Relaxed surfaces of TlLaTiO4 (P4/nmm)

Miller indices refer to the conventional cell with roughly a = 3.8 Å, c = 15.5 Å. A slab's termination, or an adsorbate's site, needn't be the most stable one. Unless it was free, the lattice is the bulk crystal's, which may come from another functional.

A (001) slab (2 La, 8 O, 2 Ti and 2 Tl atoms), relaxed in r2SCAN+rVV10:
14
Lattice="3.7674 0 0 0 3.7674 0 0 0 27.6827" pbc="T T F"
Tl 2.826 2.826 7.805
O 0.942 0.942 8.508
Ti 0.942 0.942 10.265
O 2.826 0.942 10.726
O 0.942 2.826 10.726
La 2.826 2.826 12.407
O 0.942 0.942 12.903
O 2.826 2.826 14.78
La 0.942 0.942 15.276
O 2.826 0.942 16.956
O 0.942 2.826 16.956
Ti 2.826 2.826 17.418
O 2.826 2.826 19.175
Tl 0.942 0.942 19.878

A (001) slab (4 La, 16 O, 4 Ti and 4 Tl atoms), relaxed in r2SCAN+rVV10 with the first 16 atoms held:
28
Lattice="3.7674 0 0 0 3.7674 0 0 0 42.3562" pbc="T T F"
O 0.942 0.942 12.904
O 2.826 2.826 14.778
La 0.942 0.942 15.275
O 2.826 0.942 16.952
O 0.942 2.826 16.952
Ti 2.826 2.826 17.41
O 2.826 2.826 19.168
Tl 0.942 0.942 19.863
Tl 2.826 2.826 22.493
O 0.942 0.942 23.188
Ti 0.942 0.942 24.946
O 2.826 0.942 25.404
O 0.942 2.826 25.404
La 2.826 2.826 27.081
O 0.942 0.942 27.578
O 2.826 2.826 29.452
Tl 2.826 2.826 7.805
O 0.942 0.942 8.508
Ti 0.942 0.942 10.265
O 2.826 0.942 10.726
O 0.942 2.826 10.726
La 2.826 2.826 12.407
La 0.942 0.942 29.949
O 2.826 0.942 31.63
O 0.942 2.826 31.63
Ti 2.826 2.826 32.091
O 2.826 2.826 33.848
Tl 0.942 0.942 34.551
